Relaxed structures: amorphous Fe58Ta18Ni16W8

A learned potential made each cell by melting and quenching, and DFT then relaxed it at 0 K.

A cell of the glass, with its volume free (58 Fe, 16 Ni, 18 Ta and 8 W atoms), relaxed in r2SCAN:
100
Lattice="10.9427 0 0 0 10.9427 0 0 0 10.9427" pbc="T T T"
Fe 1.205 3.587 0.022
Fe 6.815 10.193 0.041
Fe 3.513 3.694 0.336
W 10.864 10.188 0.313
Ni 2.499 1.295 0.48
Fe 4.796 5.93 0.84
Ta 7.512 6.026 0.874
Fe 5.908 3.735 1.007
Fe 10.113 5.779 1.037
Fe 8.261 8.692 1.137
Ni 3.338 7.935 1.208
Ta 4.458 10.425 1.191
Fe 8.448 3.405 1.327
Ta 10.882 1.72 1.503
Ta 1.836 5.779 1.588
Ni 1.904 9.626 1.75
Ta 6.831 1.316 1.842
Fe 5.817 7.964 1.824
Fe 4.256 2.049 2.027
Ni 8.907 10.785 2.02
Ta 10.615 8.244 2.055
Fe 2.04 3.126 2.282
Fe 10.824 4.064 2.585
Fe 4.039 4.448 2.694
Fe 2.387 0.694 2.802
Fe 8.683 5.051 3.101
Fe 6.234 5.669 3.102
Fe 3.916 6.791 3.201
W 6.639 9.878 3.25
Fe 0.161 10.642 3.18
Fe 9.144 2.325 3.41
Fe 5.836 3.088 3.466
Ni 10.789 6.296 3.522
Ta 8.159 7.582 3.475
Fe 3.903 9.286 3.503
Fe 1.795 7.975 3.807
Fe 4.763 0.618 4.008
Fe 0.613 2.188 4.145
Fe 2.042 5.174 4.057
W 8.969 10.41 4.497
Fe 7.3 1.273 4.554
Ta 3.152 2.665 4.595
Fe 5.551 7.875 4.621
Fe 10.579 8.621 4.764
Ta 7.663 3.861 5.012
Ta 1.792 10.851 5.122
W 10.567 4.271 5.292
Ta 4.734 5.097 5.256
Fe 7.01 6.19 5.584
Fe 9.27 6.443 5.595
Fe 5.532 2.458 5.747
Fe 9.667 1.913 5.79
Fe 0.689 6.604 5.766
Fe 3.128 6.99 5.812
Fe 7.646 8.524 5.86
W 3.799 9.396 6.154
Ta 6.147 10.602 6.235
Fe 2.073 4.732 6.436
Fe 1.411 8.695 6.518
Fe 3.832 1.005 6.613
Fe 8.511 10.89 6.879
Fe 10.862 0.002 7.045
Fe 7.519 2.137 7.025
Ta 1.358 2.197 6.953
Fe 3.85 3.38 7.199
W 9.691 8.593 7.197
W 8.866 4.279 7.373
Fe 6.252 4.523 7.423
Ta 5.545 7.672 7.394
Fe 10.368 6.249 7.829
Fe 4.001 5.723 7.927
Ni 7.899 6.798 7.866
Ni 2.296 10.732 7.901
Fe 5.476 1.951 8.15
Fe 1.681 6.538 8.108
Fe 0.17 3.927 8.323
Ni 7.367 9.25 8.268
Fe 9.467 1.814 8.356
Ni 3.119 8.337 8.434
Ni 2.372 4.154 8.943
W 0.669 9.186 8.876
Ta 4.767 10.398 8.856
Ni 7.194 0.633 9.014
Fe 3.217 1.799 9.145
Fe 9.31 10.425 9.198
Ni 4.799 3.88 9.444
Ta 0.617 1.197 9.602
Fe 6.017 5.81 9.552
Ta 7.314 3.21 9.696
Fe 8.686 5.392 9.665
Ni 0.489 5.677 10.021
Ta 9.533 7.765 10.018
Ni 6.926 7.889 10.101
Ni 3.069 6.152 10.191
Fe 4.659 8.152 10.274
Ni 2.617 10.031 10.305
Fe 9.905 3.442 10.385
Fe 5.217 1.547 10.639
Fe 8.793 1.192 10.842
Fe 1.327 7.783 10.832

A cell of the glass, with its volume free (58 Fe, 16 Ni, 18 Ta and 8 W atoms), relaxed in r2SCAN:
100
Lattice="10.9446 0 0 0 10.9446 0 0 0 10.9446" pbc="T T T"
Fe 7.26 5.506 0.203
Fe 10.43 8.357 0.263
Fe 9.606 6.033 0.43
Fe 1.359 6.165 0.466
Fe 5.896 7.693 0.462
Ni 10.694 10.853 0.701
Fe 8.398 1.301 0.818
Ta 1.954 1.703 0.79
Fe 8.465 9.677 0.815
Ni 9.224 3.72 1.125
Fe 4.045 9.158 1.101
Ta 6.522 3.215 1.217
Ta 6.172 10.662 1.392
Fe 0.642 4.139 1.521
Fe 3.63 6.885 1.623
Fe 1.467 8.345 1.701
Ta 3.542 4.123 1.806
Fe 8.035 7.583 1.863
Ni 4.578 1.802 2.107
Fe 10.623 2.008 2.158
Fe 5.79 5.879 2.151
Fe 3.118 0 2.254
Fe 10.547 6.683 2.446
Ni 10.051 8.993 2.608
W 8.208 5.276 2.718
Fe 9.107 0.261 2.809
Fe 5.581 8.167 2.834
Fe 0.817 10.748 2.801
Ta 1.784 5.837 3.267
Fe 3.116 8.749 3.307
Fe 6.634 1.137 3.475
W 8.478 2.754 3.483
Ta 1.978 2.475 3.555
Ta 7.599 9.449 3.847
Ta 5.806 3.967 3.86
Fe 10.379 4.458 3.913
Fe 4.89 10.26 3.894
Fe 3.479 4.466 4.338
Fe 6.823 6.637 4.347
Fe 10.765 1.401 4.521
W 1.056 8.509 4.491
Ni 2.325 0.026 4.617
W 9.326 7.243 4.62
W 4.442 1.695 4.697
Ta 4.096 6.869 4.693
Ni 10.096 9.993 4.819
Fe 8.426 0.748 5.233
Fe 8.133 4.818 5.262
Fe 0.647 6.285 5.354
Fe 1.057 3.858 5.516
Fe 6.926 2.56 5.675
Fe 5.908 8.435 5.691
Ni 3.501 9.208 5.828
Fe 6.113 0.048 5.927
Fe 9.565 2.86 5.987
Fe 3.37 3.212 6.339
Fe 8.252 9.536 6.311
Fe 1.336 1.613 6.398
Ta 5.704 5.132 6.455
Fe 2.676 5.503 6.461
Ni 1.237 10.122 6.592
Fe 3.521 0.53 6.707
Fe 10.349 8.387 6.75
W 10.095 5.335 7.037
W 7.957 6.989 6.966
Fe 10.151 0.305 7.053
Ta 1.861 7.742 7.179
Ni 4.338 7.451 7.401
Fe 5.356 2.422 7.481
Fe 7.791 3.886 7.498
Ta 7.699 1.119 7.815
Fe 6.559 9.103 7.885
Ta 1.246 3.613 8.036
Ni 5.26 0.126 8.285
Fe 9.958 2.508 8.295
Ni 2.991 9.729 8.413
Fe 3.293 2.02 8.623
Ta 3.853 4.769 8.618
Ni 8.96 9.308 8.572
Ni 1.545 5.94 8.852
Fe 0.491 9.322 8.937
Ta 1.193 0.744 9.004
Ta 6.062 6.574 8.969
W 10.347 7.071 9.003
Fe 8.479 5.393 9.14
Fe 6.19 3.9 9.344
Ni 5.058 9.025 9.628
Fe 9.503 0.345 9.681
Fe 10.67 4.573 9.874
Ni 7.152 10.344 9.898
Fe 8.346 3.03 10.022
Ta 3.085 7.603 10.022
Fe 6.25 1.547 10.156
Fe 8.065 7.794 10.152
Ta 3.991 0.233 10.435
Fe 2.147 4.005 10.453
Fe 10.664 2.309 10.628
Fe 4.289 2.85 10.607
Fe 4.763 5.405 10.934
Ni 1.868 9.903 10.863

A cell of the glass, with its volume free (58 Fe, 16 Ni, 18 Ta and 8 W atoms), relaxed in r2SCAN:
100
Lattice="10.9427 0 0 0 10.9427 0 0 0 10.9427" pbc="T T T"
Fe 2.692 0.246 0.087
Fe 3.455 8.589 0.052
Fe 6.609 1.823 0.191
Fe 10.288 3.165 0.369
Fe 2.844 4.381 0.439
Fe 5.337 10.433 0.438
Fe 6.363 5.832 0.643
Fe 8.38 7.076 0.698
Ni 8.024 10.886 0.676
Fe 1.587 2.286 0.831
Fe 10.617 0.631 0.923
Fe 1.245 9.029 0.983
W 4.21 2.048 1.287
Ni 9.705 9.229 1.338
Fe 0.692 4.77 1.43
Fe 4.867 7.64 1.726
W 2.506 6.665 1.779
Ni 8.649 5.003 1.911
W 7.098 8.901 1.927
Ta 8.616 2.196 1.98
Fe 6.469 3.571 1.98
Fe 4.548 4.856 2.059
Ta 10.623 6.983 2.095
Ta 3.686 9.993 2.299
Fe 6.273 0.579 2.431
Ni 0.28 2.33 2.677
Fe 2.453 3.752 2.787
Fe 8.858 10.727 2.978
Ta 6.686 6.534 3.144
Ta 0.656 10.545 3.092
Fe 2.645 1.368 3.259
Fe 10.355 4.484 3.494
Ni 1.557 8.191 3.48
Fe 4.988 2.459 3.619
Ni 3.935 6.459 3.786
Ni 4.992 8.614 3.997
Ni 9.892 8.68 3.958
Ni 1.441 5.704 4.083
Fe 8.974 6.455 4.239
Ni 7.526 1.242 4.343
Ta 7.81 3.879 4.273
Fe 5.554 4.724 4.409
Fe 9.822 2.233 4.504
Ni 2.921 10.047 4.634
Fe 5.309 0.034 4.676
Ta 7.413 9.041 4.761
Fe 1.114 3.078 4.879
Ta 3.299 4.253 5.155
Fe 1.138 0.699 5.424
Ta 9.563 10.916 5.515
Fe 10.929 6.937 5.608
Ta 2.805 7.599 5.649
Fe 0.67 9.266 5.557
W 3.426 1.489 5.72
Fe 5.944 2.271 5.84
Ta 5.806 6.961 5.995
Ta 10.097 4.465 6.168
Ni 4.893 9.252 6.348
Fe 8.344 2.406 6.498
Ni 8.278 6.582 6.495
Fe 7.183 0.073 6.552
Fe 6.575 4.463 6.558
Fe 10.746 1.934 6.92
Fe 4.196 5.5 6.985
Fe 2.67 9.847 7.018
Fe 1.583 5.662 7.21
Fe 5.027 0.493 7.372
W 1.788 3.151 7.446
Ta 9.238 8.726 7.358
Fe 0.954 7.969 7.664
Fe 0.345 10.519 7.661
Ta 4.54 3.074 7.845
Ni 6.727 8.523 7.811
Fe 9.104 0.65 8.073
Ni 8.2 4.695 8.071
Fe 10.331 6.095 8.176
Fe 2.678 0.851 8.272
W 3.691 7.533 8.331
Fe 7.017 2.43 8.534
Fe 9.871 3.262 8.687
Fe 5.816 5.504 8.837
Fe 3.156 4.94 8.967
Fe 4.341 9.899 9.05
Fe 8.093 6.756 9.12
Ta 6.9 10.788 9.196
W 1.784 9.495 9.434
Fe 0.548 1.476 9.516
Fe 4.773 1.276 9.723
Fe 2.859 2.606 9.831
Fe 0.947 4.125 9.789
Ni 10.121 10.425 9.931
Ta 10.376 7.979 10.04
Fe 8.884 1.622 10.198
W 1.658 6.647 10.185
Ta 5.913 8.003 10.186
Fe 8.168 8.972 10.175
Fe 5.13 3.766 10.518
Ta 7.858 4.087 10.548
Fe 10.054 5.508 10.619
Fe 4.193 6.199 10.702

A cell of the glass, with its volume free (58 Fe, 16 Ni, 18 Ta and 8 W atoms), relaxed in r2SCAN:
100
Lattice="10.9332 0 0 0 10.9332 0 0 0 10.9332" pbc="T T T"
Fe 5.496 8.666 0.148
Fe 3.581 10.508 0.087
Fe 1.54 0.988 0.378
Fe 9.078 6.727 0.426
Ta 8.262 1.517 0.533
Ni 10.573 2.668 0.548
Fe 2.14 3.297 0.821
W 4.609 4.181 0.992
Ni 0.537 6.995 1.049
Fe 2.507 5.719 1.28
Ta 3.035 8.296 1.281
Fe 10.4 0.224 1.551
Ta 8.898 4.197 1.725
Fe 4.926 6.616 1.849
Ni 9.901 8.667 1.804
Ni 6.221 2.343 1.949
Ta 3.742 1.344 2.002
Ni 0.439 4.462 2.082
W 7.388 7.848 2.144
Ta 6.206 10.552 2.058
Fe 6.648 5.062 2.164
Ni 1.862 10.49 2.191
Fe 0.793 2.071 2.642
Fe 9.91 6.395 2.72
Fe 8.479 10.288 2.801
Fe 8.942 1.721 3.023
Fe 0.983 8.221 3.049
Fe 4.884 8.712 3.023
Ta 2.744 3.797 3.251
Ni 3.264 6.872 3.611
Fe 1.079 5.964 3.741
Ni 0.025 10.343 3.73
Fe 7.216 3.388 3.855
Fe 8.075 5.809 4.011
Ni 4.776 2.302 4.12
Fe 9.749 3.886 4.107
Fe 2.795 9.327 4.079
Ta 5.066 4.885 4.171
Fe 6.118 7.093 4.165
Fe 6.747 0.948 4.27
Ta 9.438 8.347 4.459
Fe 4.738 10.529 4.523
Ta 2.358 1.02 4.564
Ni 6.904 9.333 4.631
W 10.64 1.564 4.954
Ni 1.077 3.67 5.031
Ni 8.857 10.835 5.1
Fe 8.308 2.255 5.582
W 10.313 5.859 5.633
Fe 1.348 7.922 5.598
Fe 2.499 5.69 5.698
Ta 4.249 7.864 5.827
Fe 3.437 3.517 5.978
Fe 7.852 4.654 6.009
Fe 0.337 10.165 6.242
Fe 5.989 3.133 6.289
W 4.375 1.152 6.399
Ta 7.429 7.268 6.412
Fe 10.085 3.411 6.61
Fe 5.33 5.541 6.564
Ni 2.915 9.981 6.563
Fe 6.962 0.624 6.722
Fe 1.391 1.8 6.794
Ni 5.433 9.666 6.897
Fe 8.323 9.624 7.031
Fe 10.063 7.991 7.081
Fe 9.714 0.922 7.355
W 1.273 4.181 7.58
Fe 0.992 6.52 7.744
Fe 3.387 6.217 7.905
W 7.89 2.993 8.055
W 9.537 5.518 8.125
Fe 1.245 8.749 8.09
Ni 3.317 2.517 8.173
Fe 7.118 5.357 8.306
Fe 5.619 7.25 8.442
Fe 5.789 1.773 8.632
Fe 4.272 0.111 8.666
Ta 1.697 0.228 8.728
Ni 10.042 9.778 8.715
Ta 5.004 4.325 8.863
Fe 10.126 2.817 8.965
Fe 8.132 7.779 8.963
Fe 6.499 9.619 8.956
Fe 7.991 0.63 9.077
Ta 3.561 8.742 9.05
Fe 1.394 2.578 9.567
Fe 10.468 7.504 9.593
Fe 2.729 4.611 9.799
Fe 1.883 7.034 9.962
Fe 10.317 0.699 10.075
Fe 8.586 4.331 10.212
Fe 3.867 2.073 10.387
Ta 0.27 4.96 10.431
Fe 4.152 6.483 10.396
Fe 6.525 3.223 10.555
Fe 5.915 0.514 10.659
Ta 6.708 6.181 10.729
Ta 0.746 9.388 10.872
Ta 8.385 9.516 10.911
